Relaxed structures: Ni(001) on TiO2(101) (anatase structure)

The metal film is strained to fit the substrate, and the learned potential PET-MAD placed it. DFT then relaxed the substrate's upper half and the film's two nearest planes, with the rest of the film rigid.

The substrate's slab alone (48 O and 24 Ti atoms), relaxed in r2SCAN+rVV10:
72
Lattice="-4.1556 3.5429 0 -9.3766 -10.6286 0 0 0 27.1331" pbc="T T F"
O -9.373 -8.618 5.5
O -8.068 -5.075 5.5
O -6.762 -1.533 5.5
O -5.457 2.01 5.5
O -10.72 -6.11 6.119
O -9.415 -2.567 6.119
O -3.954 -2.567 6.119
O -2.648 0.976 6.119
Ti -10.883 -8.061 6.312
Ti -9.578 -4.518 6.312
Ti -4.117 -4.518 6.312
Ti -2.812 -0.976 6.312
O -12.723 -7.383 6.902
O -7.262 -7.383 6.902
O -5.957 -3.84 6.902
O -4.652 -0.298 6.902
Ti -8.261 -9.027 6.95
Ti -6.956 -5.484 6.95
Ti -5.651 -1.941 6.95
Ti -4.346 1.602 6.95
O -10.04 -8.372 7.853
O -8.734 -4.829 7.853
O -7.429 -1.286 7.853
O -1.968 -1.286 7.853
O -12.087 -5.606 8.957
O -6.627 -5.606 8.957
O -5.321 -2.063 8.957
O -4.016 1.48 8.957
Ti -9.616 -8.528 9.723
Ti -8.311 -4.986 9.723
Ti -7.006 -1.443 9.723
Ti -1.545 -1.443 9.723
O -9.312 -6.629 9.87
O -8.007 -3.086 9.87
O -6.702 0.457 9.87
O -1.241 0.457 9.87
O -11.373 -7.881 10.398
O -10.067 -4.338 10.398
O -4.607 -4.338 10.398
O -3.301 -0.796 10.398
Ti -11.104 -5.968 10.512
Ti -5.644 -5.968 10.512
Ti -4.338 -2.426 10.512
Ti -3.033 1.117 10.512
O -8.591 -8.906 11.332
O -7.286 -5.363 11.332
O -5.981 -1.82 11.332
O -4.675 1.723 11.332
O -10.641 -6.139 12.423
O -9.335 -2.596 12.423
O -3.875 -2.596 12.423
O -2.569 0.947 12.423
Ti -8.225 -9.041 13.365
O -13.389 -7.138 13.384
O -7.929 -7.138 13.384
Ti -6.919 -5.498 13.365
O -6.623 -3.595 13.384
Ti -5.614 -1.955 13.365
O -5.318 -0.052 13.384
Ti -4.309 1.587 13.365
Ti -9.77 -6.46 13.938
Ti -8.464 -2.917 13.938
Ti -3.004 -2.917 13.938
Ti -1.698 0.626 13.938
O -9.94 -8.409 14.149
O -8.635 -4.866 14.149
O -7.329 -1.323 14.149
O -1.869 -1.323 14.149
O -11.274 -5.906 14.79
O -5.813 -5.906 14.79
O -4.508 -2.363 14.79
O -3.202 1.18 14.79

The strained film alone (52 Ni atoms), relaxed in r2SCAN+rVV10:
52
Lattice="-4.1556 3.5429 0 -9.3766 -10.6286 0 0 0 27.1331" pbc="T T F"
Ni -9.36 -10.006 17.105
Ni -8.876 -7.553 17.105
Ni -11.196 -7.008 17.105
Ni -6.073 -5.645 17.105
Ni -8.393 -5.1 17.105
Ni -10.712 -4.555 17.105
Ni -5.589 -3.193 17.105
Ni -7.909 -2.648 17.105
Ni -2.786 -1.285 17.105
Ni -5.106 -0.74 17.105
Ni -7.425 -0.195 17.105
Ni -2.303 1.168 17.105
Ni -4.622 1.713 17.105
Ni -10.277 -8.507 18.788
Ni -7.474 -6.599 18.788
Ni -9.794 -6.054 18.788
Ni -12.113 -5.509 18.788
Ni -4.671 -4.692 18.788
Ni -6.991 -4.147 18.788
Ni -9.31 -3.602 18.788
Ni -4.188 -2.239 18.788
Ni -6.507 -1.694 18.788
Ni -1.384 -0.331 18.788
Ni -3.704 0.214 18.788
Ni -6.024 0.759 18.788
Ni -3.22 2.667 18.788
Ni -9.36 -10.007 20.562
Ni -8.876 -7.554 20.562
Ni -11.196 -7.009 20.562
Ni -6.073 -5.646 20.562
Ni -8.393 -5.101 20.562
Ni -10.712 -4.556 20.562
Ni -5.59 -3.194 20.562
Ni -7.909 -2.648 20.562
Ni -2.786 -1.286 20.562
Ni -5.106 -0.741 20.562
Ni -7.426 -0.196 20.562
Ni -2.303 1.167 20.562
Ni -4.623 1.712 20.562
Ni -10.278 -8.508 22.295
Ni -7.475 -6.6 22.295
Ni -9.794 -6.055 22.295
Ni -12.114 -5.51 22.295
Ni -4.672 -4.692 22.295
Ni -6.991 -4.147 22.295
Ni -9.311 -3.602 22.295
Ni -4.188 -2.24 22.295
Ni -6.508 -1.695 22.295
Ni -1.385 -0.332 22.295
Ni -3.705 0.213 22.295
Ni -6.024 0.758 22.295
Ni -3.221 2.666 22.295
